Relaxed structures from a DFT study of Ga in place of Al at the 180° domain wall on (21-30) in wurtzite AlN

They can include metastable forms and reference structures, such as a clean host or a free molecule. Learned potentials proposed many of the starting structures, and made any amorphous part.

The defect with the wall at one place (Al161GaN162), relaxed in r2SCAN+rVV10:
324
Lattice="14.9181 0 0 0 8.2116 0 -0.0002 2.931 27.5021" pbc="T T T"
N 2.639 0.24 0.374
N 7.612 0.24 0.374
N 12.585 0.24 0.374
Al 4.554 0.252 0.38
Al 9.526 0.252 0.38
Al 14.499 0.252 0.38
N 0.152 1.984 0.714
Al 2.067 1.971 0.717
N 5.125 1.984 0.714
Al 7.04 1.971 0.716
N 10.097 1.984 0.714
Al 12.013 1.971 0.717
N 2.635 5.527 1.396
Al 4.556 5.529 1.404
N 7.608 5.527 1.396
Al 9.528 5.529 1.404
N 12.581 5.527 1.396
Al 14.501 5.529 1.404
N 0.166 7.279 1.711
Al 2.052 7.272 1.702
N 5.138 7.279 1.711
Al 7.025 7.272 1.702
N 10.111 7.279 1.711
Al 11.998 7.272 1.702
N 2.649 2.59 2.388
Al 4.54 2.588 2.383
N 7.622 2.59 2.388
Al 9.512 2.588 2.383
N 12.595 2.59 2.388
Al 14.485 2.588 2.383
N 0.163 4.342 2.728
Al 2.055 4.346 2.722
N 5.136 4.342 2.728
Al 7.028 4.346 2.722
N 10.109 4.342 2.728
Al 12 4.346 2.722
N 2.645 7.866 3.401
Al 4.542 7.868 3.406
N 7.617 7.866 3.401
Al 9.514 7.868 3.406
N 12.59 7.866 3.401
Al 14.487 7.868 3.406
N 0.159 1.415 3.74
Al 2.057 1.412 3.741
N 5.132 1.415 3.74
Al 7.029 1.412 3.741
N 10.104 1.415 3.74
Al 12.002 1.412 3.741
N 2.645 4.93 4.419
Al 4.542 4.931 4.422
N 7.618 4.93 4.419
Al 9.515 4.931 4.422
N 12.591 4.931 4.419
Al 14.488 4.931 4.421
N 0.159 6.691 4.756
Al 2.058 6.691 4.755
N 5.131 6.691 4.756
Al 7.031 6.691 4.754
N 10.104 6.691 4.756
Al 12.003 6.691 4.755
N 2.646 1.999 5.434
Al 4.543 1.998 5.434
N 7.618 1.999 5.433
Al 9.516 1.998 5.434
N 12.591 1.999 5.434
Al 14.489 1.998 5.434
N 0.159 3.757 5.771
Al 2.057 3.758 5.772
N 5.132 3.757 5.773
Al 7.03 3.758 5.772
N 10.104 3.757 5.773
Al 12.002 3.758 5.772
N 2.645 7.277 6.451
Al 4.544 7.277 6.452
N 7.618 7.277 6.45
Al 9.517 7.277 6.452
N 12.591 7.278 6.451
Al 14.49 7.277 6.452
N 0.159 0.826 6.788
Al 2.056 0.826 6.785
N 5.132 0.826 6.788
Al 7.028 0.826 6.784
N 10.104 0.826 6.787
Al 12.001 0.826 6.785
N 2.646 4.341 7.466
Al 4.543 4.344 7.465
N 7.618 4.342 7.466
Al 9.515 4.345 7.465
N 12.59 4.342 7.465
Al 14.488 4.344 7.462
N 0.158 6.102 7.805
Al 2.055 6.099 7.801
N 5.131 6.102 7.806
Al 7.027 6.1 7.8
N 10.104 6.102 7.806
Al 12 6.101 7.801
N 2.651 1.415 8.479
Al 4.543 1.41 8.485
N 7.622 1.415 8.478
Al 9.513 1.41 8.485
N 12.595 1.416 8.479
Al 14.487 1.41 8.485
N 0.163 3.168 8.814
Al 2.054 3.168 8.824
N 5.137 3.167 8.817
Al 7.027 3.168 8.823
N 10.106 3.167 8.818
Al 11.996 3.169 8.821
N 2.654 6.687 9.497
Al 4.54 6.695 9.506
N 7.624 6.689 9.495
Al 9.51 6.696 9.504
N 12.597 6.69 9.496
Al 14.484 6.695 9.504
N 0.152 8.438 9.807
Al 2.072 8.437 9.802
N 5.123 8.442 9.811
Al 7.044 8.438 9.802
N 10.092 8.442 9.81
Al 12.012 8.44 9.804
N 2.643 3.771 10.493
Al 4.56 3.787 10.489
N 7.611 3.771 10.493
Al 9.526 3.785 10.491
N 12.576 3.777 10.49
Al 14.491 3.79 10.481
N 0.154 5.516 10.834
Al 2.069 5.501 10.829
N 5.128 5.518 10.834
Al 7.043 5.504 10.828
N 10.093 5.518 10.834
Al 12.008 5.508 10.828
Al 0.255 9.044 11.584
N 2.17 9.037 11.584
Al 5.231 9.048 11.589
N 7.144 9.036 11.583
Al 10.194 9.049 11.59
N 12.107 9.037 11.584
Al 2.755 2.552 11.92
N 4.667 2.57 11.92
Al 7.712 2.557 11.928
N 9.628 2.571 11.925
Al 12.676 2.558 11.922
N 14.585 2.556 11.886
Al 0.252 6.123 12.612
N 2.172 6.112 12.607
Al 5.23 6.117 12.615
N 7.148 6.112 12.606
Al 10.192 6.116 12.615
N 12.111 6.115 12.605
Al 2.757 7.859 12.913
N 4.644 7.866 12.922
Al 7.728 7.858 12.913
N 9.612 7.866 12.923
Al 12.697 7.86 12.913
N 14.585 7.871 12.921
Ga 0.275 3.174 13.599
N 2.216 3.174 13.6
Al 5.241 3.174 13.596
N 7.132 3.175 13.601
Al 10.212 3.174 13.596
N 12.104 3.175 13.6
Al 2.765 4.939 13.935
N 4.653 4.931 13.941
Al 7.725 4.931 13.934
N 9.616 4.928 13.941
Al 12.686 4.937 13.935
N 14.572 4.971 13.95
Al 0.266 8.445 14.621
N 12.103 8.448 14.613
N 2.163 8.45 14.613
Al 5.242 8.452 14.619
N 7.137 8.45 14.613
Al 10.208 8.452 14.618
Al 2.763 1.992 14.961
N 4.657 1.998 14.957
Al 7.723 1.998 14.956
N 9.621 2.001 14.955
Al 12.685 1.995 14.959
N 14.576 1.971 14.989
Al 0.266 5.52 15.643
N 2.163 5.515 15.631
Al 5.241 5.517 15.636
N 7.136 5.516 15.633
Al 10.207 5.516 15.637
N 12.102 5.516 15.635
Al 2.75 7.276 15.969
N 4.649 7.276 15.969
Al 7.722 7.277 15.969
N 9.619 7.277 15.97
Al 12.692 7.276 15.969
N 14.592 7.275 15.975
N 2.162 2.583 16.648
N 7.136 2.584 16.649
Al 0.264 2.582 16.659
Al 5.24 2.584 16.65
Al 10.206 2.585 16.65
N 12.102 2.585 16.652
Al 2.751 4.343 16.986
N 4.649 4.343 16.987
Al 7.723 4.344 16.988
N 9.619 4.344 16.989
Al 12.693 4.344 16.987
N 14.593 4.342 16.989
Al 0.263 7.864 17.667
N 2.162 7.862 17.663
Al 5.237 7.863 17.664
N 7.134 7.863 17.663
Al 10.209 7.863 17.664
N 12.107 7.863 17.664
Al 2.75 9.622 18.004
N 4.648 9.622 18.003
Al 7.723 9.622 18.004
N 9.62 9.622 18.004
Al 12.694 9.623 18.004
N 14.592 9.621 18.011
Al 0.263 4.93 18.682
N 2.161 4.93 18.68
Al 5.236 4.93 18.681
N 7.133 4.93 18.681
Al 10.209 4.93 18.681
N 12.107 4.93 18.681
Al 2.749 6.689 19.018
N 4.647 6.69 19.018
Al 7.722 6.69 19.018
N 9.62 6.69 19.019
Al 12.695 6.69 19.018
N 14.593 6.689 19.02
Al 0.263 10.208 19.701
N 2.162 10.208 19.697
Al 5.236 10.208 19.697
N 7.134 10.209 19.697
Al 10.208 10.208 19.697
N 12.106 10.209 19.698
Al 2.75 3.757 20.034
N 4.647 3.757 20.034
Al 7.723 3.757 20.034
N 9.62 3.757 20.034
Al 12.695 3.757 20.034
N 14.593 3.757 20.036
Al 0.263 7.276 20.713
N 2.161 7.276 20.712
Al 5.236 7.276 20.712
N 7.134 7.276 20.712
Al 10.209 7.276 20.712
N 12.107 7.276 20.712
Al 2.75 9.035 21.052
N 4.648 9.036 21.052
Al 7.722 9.036 21.051
N 9.62 9.036 21.052
Al 12.695 9.036 21.052
N 14.593 9.035 21.054
Al 0.263 4.343 21.729
N 2.161 4.343 21.727
Al 5.236 4.343 21.727
N 7.134 4.343 21.727
Al 10.209 4.343 21.727
N 12.106 4.343 21.727
Al 2.75 6.103 22.066
N 4.647 6.102 22.065
Al 7.723 6.103 22.065
N 9.62 6.102 22.066
Al 12.695 6.103 22.066
N 14.593 6.102 22.067
Al 0.262 9.622 22.748
N 2.161 9.622 22.746
Al 5.235 9.622 22.746
N 7.134 9.622 22.745
Al 10.208 9.622 22.747
N 12.107 9.622 22.746
Al 2.751 3.171 23.079
N 4.648 3.171 23.081
Al 7.724 3.171 23.078
N 9.62 3.171 23.082
Al 12.696 3.171 23.079
N 14.593 3.171 23.082
Al 0.263 6.689 23.759
N 2.161 6.687 23.759
Al 5.236 6.689 23.758
N 7.134 6.687 23.759
Al 10.209 6.689 23.758
N 12.107 6.687 23.759
Al 2.752 8.445 24.095
N 4.648 8.447 24.1
Al 7.724 8.445 24.095
N 9.621 8.447 24.1
Al 12.697 8.445 24.095
N 14.594 8.447 24.101
Al 0.265 3.755 24.779
N 2.157 3.76 24.772
Al 5.238 3.755 24.779
N 7.13 3.76 24.772
Al 10.211 3.755 24.779
N 12.102 3.76 24.772
Al 2.753 5.514 25.116
N 4.644 5.512 25.112
Al 7.726 5.513 25.116
N 9.617 5.512 25.112
Al 12.698 5.513 25.116
N 14.589 5.512 25.112
Al 0.268 9.041 25.799
N 2.155 9.034 25.79
Al 5.241 9.041 25.799
N 7.127 9.034 25.79
Al 10.213 9.041 25.799
N 12.1 9.034 25.79
Al 2.737 10.784 26.096
N 4.658 10.787 26.104
Al 7.71 10.784 26.096
N 9.63 10.787 26.104
Al 12.683 10.784 26.096
N 14.603 10.787 26.105
Al 0.253 6.131 26.784
N 2.168 6.117 26.786
Al 5.226 6.131 26.783
N 7.141 6.117 26.786
Al 10.198 6.131 26.783
N 12.114 6.117 26.786
Al 2.739 7.849 27.121
Al 7.712 7.849 27.12
Al 12.684 7.849 27.121
N 4.654 7.861 27.126
N 9.626 7.861 27.126
N 14.599 7.861 27.127

The defect with the wall at one place (Al161GaN162), relaxed in r2SCAN+rVV10:
324
Lattice="14.9181 0 0 0 8.2116 0 -0.0002 2.931 27.5021" pbc="T T T"
N 2.64 0.24 0.374
N 7.612 0.241 0.374
N 12.585 0.24 0.374
Al 4.554 0.252 0.379
Al 9.527 0.252 0.38
Al 14.5 0.252 0.38
N 0.153 1.984 0.714
Al 2.068 1.971 0.716
N 5.125 1.984 0.714
Al 7.04 1.971 0.717
N 10.098 1.984 0.715
Al 12.013 1.971 0.717
N 2.636 5.527 1.396
Al 4.556 5.529 1.404
N 7.609 5.527 1.397
Al 9.529 5.529 1.405
N 12.581 5.527 1.397
Al 14.501 5.529 1.404
N 0.166 7.279 1.71
Al 2.053 7.273 1.701
N 5.139 7.279 1.71
Al 7.026 7.273 1.702
N 10.111 7.279 1.711
Al 11.998 7.273 1.702
N 2.65 2.59 2.388
Al 4.541 2.588 2.384
N 7.622 2.59 2.389
Al 9.513 2.588 2.384
N 12.595 2.59 2.389
Al 14.486 2.588 2.383
N 0.164 4.341 2.728
Al 2.056 4.346 2.721
N 5.137 4.341 2.728
Al 7.029 4.346 2.722
N 10.109 4.341 2.729
Al 12.001 4.346 2.722
N 2.646 7.866 3.399
Al 4.542 7.868 3.405
N 7.618 7.866 3.4
Al 9.515 7.868 3.406
N 12.591 7.866 3.4
Al 14.488 7.868 3.405
N 0.16 1.415 3.741
Al 2.058 1.412 3.742
N 5.132 1.415 3.741
Al 7.03 1.413 3.743
N 10.105 1.415 3.742
Al 12.003 1.413 3.743
N 2.646 4.93 4.418
Al 4.543 4.93 4.422
N 7.619 4.93 4.42
Al 9.516 4.93 4.423
N 12.591 4.93 4.42
Al 14.488 4.93 4.421
N 0.16 6.691 4.753
Al 2.059 6.691 4.752
N 5.133 6.691 4.754
Al 7.032 6.691 4.753
N 10.105 6.691 4.755
Al 12.004 6.691 4.753
N 2.647 1.999 5.434
Al 4.545 1.999 5.435
N 7.619 1.999 5.435
Al 9.517 1.999 5.435
N 12.592 1.999 5.435
Al 14.49 1.999 5.434
N 0.16 3.758 5.772
Al 2.058 3.758 5.772
N 5.133 3.758 5.774
Al 7.031 3.759 5.774
N 10.105 3.758 5.776
Al 12.003 3.759 5.774
N 2.647 7.277 6.447
Al 4.545 7.277 6.449
N 7.619 7.277 6.448
Al 9.517 7.277 6.449
N 12.592 7.277 6.448
Al 14.49 7.277 6.448
N 0.16 0.824 6.786
Al 2.058 0.824 6.787
N 5.133 0.824 6.788
Al 7.031 0.825 6.788
N 10.106 0.825 6.789
Al 12.004 0.825 6.789
N 2.647 4.344 7.465
Al 4.546 4.344 7.469
N 7.62 4.345 7.469
Al 9.518 4.344 7.47
N 12.591 4.345 7.469
Al 14.49 4.344 7.465
N 0.16 6.104 7.801
Al 2.057 6.104 7.799
N 5.133 6.105 7.803
Al 7.03 6.105 7.801
N 10.105 6.106 7.804
Al 12.002 6.105 7.801
N 2.646 1.408 8.48
Al 4.545 1.411 8.48
N 7.62 1.409 8.481
Al 9.517 1.411 8.481
N 12.592 1.409 8.482
Al 14.49 1.411 8.479
N 0.16 3.17 8.816
Al 2.057 3.167 8.815
N 5.134 3.169 8.822
Al 7.03 3.167 8.818
N 10.105 3.169 8.824
Al 12.001 3.168 8.819
N 2.652 6.692 9.492
Al 4.543 6.689 9.501
N 7.624 6.694 9.494
Al 9.515 6.69 9.501
N 12.595 6.694 9.495
Al 14.487 6.688 9.498
N 0.164 8.442 9.829
Al 2.056 8.445 9.837
N 5.138 8.445 9.833
Al 7.028 8.447 9.839
N 10.109 8.446 9.836
Al 11.999 8.448 9.84
N 2.658 3.758 10.506
Al 4.543 3.764 10.52
N 7.625 3.756 10.513
Al 9.511 3.763 10.523
N 12.598 3.758 10.515
Al 14.485 3.767 10.511
N 0.151 5.51 10.826
Al 2.073 5.504 10.818
N 5.125 5.51 10.828
Al 7.045 5.506 10.819
N 10.092 5.509 10.827
Al 12.012 5.508 10.821
N 2.645 9.045 11.505
Al 4.558 9.062 11.506
N 7.61 9.051 11.51
Al 9.526 9.065 11.508
N 12.584 9.053 11.51
Al 14.498 9.057 11.5
N 0.172 2.57 11.805
Al 2.081 2.568 11.835
N 5.127 2.583 11.85
Al 7.04 2.572 11.846
Al 12.012 2.573 11.847
N 10.098 2.584 11.852
Al 0.255 6.127 12.601
N 2.169 6.105 12.599
Al 5.231 6.118 12.606
N 7.144 6.105 12.6
Al 10.193 6.119 12.606
N 12.106 6.109 12.6
Al 2.743 7.836 12.941
N 4.658 7.849 12.942
Al 7.711 7.837 12.944
Al 12.682 7.838 12.945
N 9.625 7.851 12.941
N 14.599 7.855 12.94
Ga 0.238 3.183 13.639
N 2.229 3.173 13.609
Al 5.22 3.182 13.631
N 7.143 3.179 13.624
Al 10.193 3.183 13.633
N 12.115 3.181 13.628
Al 2.764 4.929 13.927
N 4.649 4.937 13.939
Al 7.725 4.925 13.93
N 9.613 4.933 13.939
Al 12.685 4.933 13.932
N 14.567 4.979 13.947
Al 0.267 8.442 14.616
N 2.158 8.452 14.615
Al 5.243 8.451 14.613
N 7.132 8.453 14.617
Al 10.207 8.451 14.613
N 12.096 8.451 14.618
Al 2.761 1.994 14.951
N 4.651 1.991 14.961
Al 7.722 2 14.951
N 9.614 1.995 14.958
Al 12.682 1.996 14.957
N 14.569 1.964 14.995
Al 0.265 5.525 15.642
N 2.162 5.516 15.626
Al 5.24 5.521 15.635
N 7.136 5.519 15.63
Al 10.205 5.522 15.637
N 12.1 5.52 15.634
Al 2.75 7.276 15.971
N 4.648 7.279 15.971
Al 7.722 7.277 15.973
N 9.618 7.28 15.972
Al 12.692 7.277 15.974
N 14.591 7.278 15.977
N 2.161 2.582 16.646
N 7.135 2.583 16.65
Al 0.265 2.581 16.663
Al 5.239 2.583 16.653
Al 10.204 2.584 16.654
N 12.099 2.583 16.654
Al 2.749 4.343 16.982
N 4.648 4.343 16.984
Al 7.72 4.345 16.985
N 9.617 4.344 16.986
Al 12.69 4.344 16.984
N 14.591 4.342 16.985
Al 0.262 7.864 17.668
N 2.16 7.863 17.663
Al 5.235 7.863 17.665
N 7.132 7.864 17.665
Al 10.207 7.864 17.666
N 12.105 7.864 17.666
Al 2.749 9.622 18.003
N 4.647 9.622 18.005
Al 7.721 9.623 18.005
N 9.618 9.622 18.006
Al 12.692 9.623 18.006
N 14.591 9.622 18.012
Al 0.262 4.93 18.68
N 2.16 4.929 18.677
Al 5.235 4.93 18.679
N 7.132 4.931 18.679
Al 10.207 4.931 18.68
N 12.105 4.931 18.68
Al 2.748 6.689 19.018
N 4.646 6.69 19.018
Al 7.721 6.69 19.019
N 9.619 6.69 19.019
Al 12.694 6.69 19.019
N 14.592 6.689 19.02
Al 0.262 10.209 19.702
N 2.16 10.208 19.697
Al 5.235 10.209 19.698
N 7.132 10.209 19.698
Al 10.207 10.209 19.699
N 12.105 10.209 19.7
Al 2.749 3.757 20.032
N 4.646 3.757 20.033
Al 7.721 3.757 20.033
N 9.619 3.757 20.034
Al 12.694 3.757 20.034
N 14.592 3.757 20.035
Al 0.262 7.276 20.713
N 2.16 7.276 20.711
Al 5.235 7.276 20.712
N 7.133 7.276 20.712
Al 10.208 7.276 20.712
N 12.106 7.276 20.713
Al 2.749 9.035 21.051
N 4.647 9.036 21.052
Al 7.721 9.036 21.052
N 9.619 9.036 21.053
Al 12.694 9.036 21.053
N 14.592 9.035 21.054
Al 0.262 4.343 21.728
N 2.16 4.344 21.726
Al 5.235 4.343 21.727
N 7.133 4.344 21.726
Al 10.208 4.343 21.727
N 12.106 4.344 21.727
Al 2.749 6.103 22.065
N 4.647 6.102 22.066
Al 7.722 6.103 22.066
N 9.62 6.103 22.066
Al 12.694 6.103 22.066
N 14.592 6.102 22.067
Al 0.262 9.622 22.748
N 2.161 9.622 22.745
Al 5.234 9.622 22.747
N 7.133 9.622 22.746
Al 10.207 9.622 22.747
N 12.106 9.622 22.747
Al 2.75 3.171 23.078
N 4.647 3.171 23.081
Al 7.723 3.171 23.078
N 9.62 3.172 23.081
Al 12.696 3.171 23.079
N 14.593 3.171 23.082
Al 0.263 6.689 23.759
N 2.161 6.687 23.759
Al 5.236 6.689 23.758
N 7.134 6.687 23.759
Al 10.208 6.689 23.758
N 12.106 6.687 23.76
Al 2.751 8.445 24.095
N 4.648 8.447 24.1
Al 7.724 8.445 24.095
N 9.62 8.447 24.101
Al 12.697 8.445 24.096
N 14.593 8.447 24.101
Al 0.265 3.756 24.779
N 2.157 3.76 24.771
Al 5.238 3.755 24.778
N 7.129 3.76 24.772
Al 10.21 3.755 24.779
N 12.102 3.76 24.772
Al 2.753 5.513 25.116
N 4.644 5.512 25.112
Al 7.726 5.514 25.117
N 9.616 5.512 25.112
Al 12.698 5.514 25.117
N 14.589 5.512 25.112
Al 0.268 9.041 25.799
N 2.155 9.034 25.79
Al 5.241 9.041 25.799
N 7.127 9.034 25.79
Al 10.213 9.041 25.799
N 12.1 9.034 25.791
Al 2.738 10.784 26.096
N 4.658 10.787 26.104
Al 7.71 10.784 26.096
N 9.63 10.787 26.104
Al 12.683 10.784 26.096
N 14.603 10.787 26.104
Al 0.253 6.131 26.784
N 2.168 6.118 26.786
Al 5.226 6.13 26.784
N 7.141 6.118 26.786
Al 10.198 6.131 26.784
N 12.114 6.117 26.787
Al 2.739 7.849 27.12
Al 7.712 7.849 27.121
Al 12.684 7.849 27.121
N 4.654 7.861 27.126
N 9.627 7.861 27.127
N 14.599 7.861 27.127

The defect with the wall at one place (Al161GaN162), relaxed in r2SCAN+rVV10:
324
Lattice="14.9181 0 0 0 8.2116 0 -0.0002 2.931 27.5021" pbc="T T T"
N 2.64 0.24 0.374
N 7.612 0.24 0.374
N 12.585 0.24 0.374
Al 4.554 0.252 0.38
Al 9.527 0.252 0.38
Al 14.5 0.252 0.38
N 0.153 1.984 0.714
Al 2.068 1.971 0.717
N 5.125 1.984 0.714
Al 7.04 1.971 0.717
N 10.098 1.984 0.715
Al 12.013 1.971 0.717
N 2.636 5.527 1.396
Al 4.556 5.529 1.404
N 7.609 5.527 1.396
Al 9.529 5.529 1.405
N 12.581 5.527 1.396
Al 14.501 5.53 1.404
N 0.166 7.279 1.71
Al 2.053 7.273 1.701
N 5.139 7.279 1.71
Al 7.026 7.273 1.702
N 10.111 7.279 1.711
Al 11.998 7.273 1.702
N 2.65 2.59 2.388
Al 4.54 2.588 2.384
N 7.622 2.59 2.389
Al 9.513 2.588 2.384
N 12.595 2.59 2.389
Al 14.486 2.588 2.384
N 0.164 4.342 2.727
Al 2.056 4.346 2.721
N 5.137 4.342 2.728
Al 7.028 4.346 2.722
N 10.109 4.342 2.729
Al 12.001 4.346 2.722
N 2.646 7.866 3.4
Al 4.542 7.868 3.405
N 7.618 7.866 3.401
Al 9.515 7.868 3.406
N 12.591 7.866 3.4
Al 14.488 7.868 3.405
N 0.16 1.415 3.741
Al 2.058 1.412 3.742
N 5.132 1.415 3.741
Al 7.03 1.412 3.743
N 10.105 1.415 3.742
Al 12.003 1.412 3.743
N 2.646 4.931 4.418
Al 4.543 4.931 4.421
N 7.619 4.931 4.419
Al 9.515 4.931 4.422
N 12.591 4.931 4.419
Al 14.488 4.931 4.42
N 0.16 6.691 4.754
Al 2.059 6.691 4.753
N 5.132 6.691 4.755
Al 7.032 6.691 4.754
N 10.105 6.691 4.756
Al 12.004 6.692 4.754
N 2.646 1.999 5.434
Al 4.544 1.999 5.435
N 7.619 1.999 5.435
Al 9.517 1.999 5.436
N 12.592 1.999 5.435
Al 14.49 1.999 5.434
N 0.16 3.758 5.77
Al 2.058 3.759 5.77
N 5.133 3.758 5.773
Al 7.031 3.759 5.772
N 10.105 3.758 5.774
Al 12.003 3.759 5.772
N 2.646 7.277 6.448
Al 4.544 7.278 6.449
N 7.619 7.278 6.449
Al 9.517 7.278 6.45
N 12.592 7.278 6.449
Al 14.49 7.278 6.449
N 0.16 0.825 6.788
Al 2.058 0.825 6.788
N 5.133 0.825 6.789
Al 7.03 0.825 6.789
N 10.105 0.826 6.79
Al 12.003 0.826 6.789
N 2.647 4.345 7.462
Al 4.545 4.344 7.465
N 7.62 4.345 7.465
Al 9.517 4.344 7.467
N 12.591 4.345 7.465
Al 14.489 4.344 7.461
N 0.16 6.103 7.801
Al 2.058 6.103 7.802
N 5.133 6.104 7.803
Al 7.031 6.104 7.804
N 10.105 6.104 7.804
Al 12.003 6.104 7.803
N 2.646 1.412 8.482
Al 4.545 1.411 8.484
N 7.619 1.412 8.483
Al 9.518 1.412 8.485
N 12.592 1.412 8.484
Al 14.491 1.412 8.483
N 0.16 3.174 8.813
Al 2.058 3.173 8.814
N 5.134 3.172 8.819
Al 7.03 3.172 8.817
N 10.105 3.173 8.821
Al 12.002 3.173 8.818
N 2.646 6.686 9.496
Al 4.544 6.69 9.496
N 7.619 6.689 9.497
Al 9.516 6.691 9.496
N 12.591 6.689 9.497
Al 14.489 6.689 9.493
N 0.159 8.444 9.833
Al 2.057 8.444 9.832
N 5.133 8.448 9.837
Al 7.029 8.447 9.833
N 10.104 8.449 9.839
Al 12.001 8.447 9.834
N 2.655 3.764 10.504
Al 4.545 3.758 10.516
N 7.623 3.761 10.511
Al 9.514 3.757 10.518
N 12.595 3.763 10.512
Al 14.487 3.761 10.506
N 5.138 5.515 10.85
N 0.163 5.515 10.851
Al 2.056 5.514 10.856
Al 7.028 5.515 10.855
N 10.106 5.514 10.851
Al 11.996 5.516 10.854
N 2.658 9.03 11.525
Al 4.543 9.041 11.537
N 7.624 9.036 11.529
Al 9.51 9.043 11.538
N 12.597 9.037 11.53
Al 14.484 9.036 11.53
N 0.169 2.562 11.797
Al 2.083 2.571 11.827
N 5.122 2.577 11.843
Al 7.042 2.574 11.836
N 10.094 2.577 11.845
Al 12.014 2.576 11.838
N 2.642 6.119 12.526
Al 4.559 6.133 12.522
N 7.611 6.118 12.526
Al 9.526 6.132 12.524
N 12.576 6.123 12.523
Al 14.491 6.142 12.518
N 0.154 7.868 12.865
Al 2.07 7.851 12.859
N 5.129 7.864 12.867
Al 7.043 7.851 12.861
N 10.093 7.864 12.867
Al 12.007 7.854 12.861
Ga 0.239 3.183 13.627
N 2.224 3.166 13.603
Al 5.222 3.184 13.622
N 7.14 3.172 13.617
Al 10.196 3.185 13.624
N 12.112 3.174 13.621
Al 2.751 4.906 13.959
N 4.664 4.921 13.957
Al 7.71 4.903 13.96
N 9.627 4.918 13.958
Al 12.672 4.912 13.962
N 14.583 4.96 13.97
N 2.171 8.456 14.639
Al 5.228 8.459 14.648
N 7.147 8.457 14.64
Al 10.19 8.46 14.649
N 12.108 8.455 14.642
Al 0.252 8.45 14.651
Al 2.764 1.987 14.947
Al 7.725 1.994 14.946
N 4.649 1.996 14.958
N 9.612 2 14.956
Al 12.685 1.99 14.953
N 14.566 1.968 14.992
Al 0.269 5.523 15.639
N 2.159 5.518 15.631
Al 5.242 5.52 15.629
N 7.132 5.521 15.634
Al 10.207 5.52 15.631
N 12.096 5.523 15.637
Al 2.753 7.277 15.966
N 4.644 7.273 15.973
Al 7.723 7.278 15.968
N 9.613 7.274 15.976
Al 12.693 7.278 15.969
N 14.586 7.272 15.98
N 2.162 2.584 16.643
N 7.136 2.586 16.647
Al 0.265 2.585 16.662
Al 5.24 2.587 16.652
Al 10.206 2.588 16.654
N 12.1 2.586 16.651
Al 2.751 4.342 16.986
N 4.649 4.346 16.986
Al 7.721 4.344 16.989
N 9.618 4.347 16.988
Al 12.692 4.344 16.988
N 14.592 4.344 16.988
Al 0.263 7.863 17.671
N 2.161 7.861 17.664
Al 5.237 7.862 17.668
N 7.133 7.862 17.665
Al 10.209 7.862 17.669
N 12.105 7.862 17.666
Al 2.749 9.622 18
N 4.647 9.622 18.002
Al 7.72 9.622 18.001
N 9.618 9.622 18.003
Al 12.692 9.623 18.003
N 14.592 9.621 18.009
Al 0.262 4.93 18.682
N 2.161 4.93 18.679
Al 5.235 4.931 18.68
N 7.133 4.931 18.681
Al 10.208 4.931 18.681
N 12.106 4.931 18.681
Al 2.749 6.69 19.019
N 4.646 6.689 19.02
Al 7.721 6.69 19.02
N 9.619 6.69 19.021
Al 12.694 6.69 19.02
N 14.592 6.689 19.022
Al 0.263 10.208 19.701
N 2.161 10.208 19.695
Al 5.235 10.209 19.696
N 7.133 10.209 19.696
Al 10.207 10.209 19.697
N 12.105 10.209 19.698
Al 2.749 3.756 20.033
N 4.647 3.757 20.034
Al 7.722 3.757 20.034
N 9.619 3.757 20.034
Al 12.694 3.757 20.034
N 14.592 3.757 20.035
Al 0.263 7.276 20.714
N 2.16 7.276 20.712
Al 5.236 7.276 20.713
N 7.133 7.276 20.713
Al 10.208 7.276 20.714
N 12.106 7.276 20.713
Al 2.749 9.036 21.05
N 4.647 9.036 21.051
Al 7.722 9.036 21.051
N 9.62 9.036 21.052
Al 12.694 9.036 21.052
N 14.592 9.035 21.054
Al 0.263 4.343 21.728
N 2.16 4.343 21.726
Al 5.235 4.343 21.727
N 7.133 4.343 21.727
Al 10.208 4.343 21.728
N 12.106 4.343 21.727
Al 2.749 6.102 22.066
N 4.647 6.102 22.066
Al 7.722 6.102 22.066
N 9.62 6.102 22.067
Al 12.694 6.102 22.067
N 14.592 6.102 22.067
Al 0.262 9.622 22.748
N 2.161 9.622 22.745
Al 5.235 9.622 22.746
N 7.134 9.622 22.745
Al 10.207 9.622 22.747
N 12.106 9.622 22.746
Al 2.751 3.171 23.078
N 4.647 3.171 23.081
Al 7.723 3.171 23.079
N 9.62 3.171 23.082
Al 12.696 3.171 23.079
N 14.593 3.171 23.082
Al 0.263 6.689 23.759
N 2.161 6.686 23.759
Al 5.236 6.689 23.758
N 7.134 6.687 23.759
Al 10.209 6.689 23.759
N 12.106 6.687 23.76
Al 2.751 8.445 24.095
N 4.648 8.447 24.1
Al 7.724 8.445 24.095
N 9.621 8.447 24.1
Al 12.697 8.445 24.095
N 14.593 8.447 24.101
Al 0.265 3.755 24.779
N 2.157 3.76 24.772
Al 5.238 3.755 24.778
N 7.13 3.76 24.772
Al 10.21 3.755 24.779
N 12.102 3.76 24.773
Al 2.753 5.513 25.116
N 4.644 5.512 25.112
Al 7.726 5.513 25.117
N 9.616 5.512 25.113
Al 12.698 5.513 25.117
N 14.589 5.512 25.112
Al 0.268 9.041 25.799
N 2.155 9.034 25.79
Al 5.241 9.04 25.798
N 7.127 9.034 25.79
Al 10.213 9.041 25.799
N 12.1 9.034 25.79
Al 2.738 10.784 26.096
N 4.658 10.787 26.104
Al 7.71 10.784 26.096
N 9.63 10.787 26.105
Al 12.683 10.784 26.096
N 14.603 10.787 26.104
Al 0.253 6.131 26.784
N 2.168 6.117 26.786
Al 5.226 6.13 26.784
N 7.141 6.117 26.787
Al 10.198 6.13 26.784
N 12.114 6.117 26.787
Al 2.74 7.849 27.12
Al 7.712 7.849 27.121
Al 12.684 7.849 27.121
N 4.654 7.861 27.126
N 9.627 7.861 27.127
N 14.599 7.861 27.126
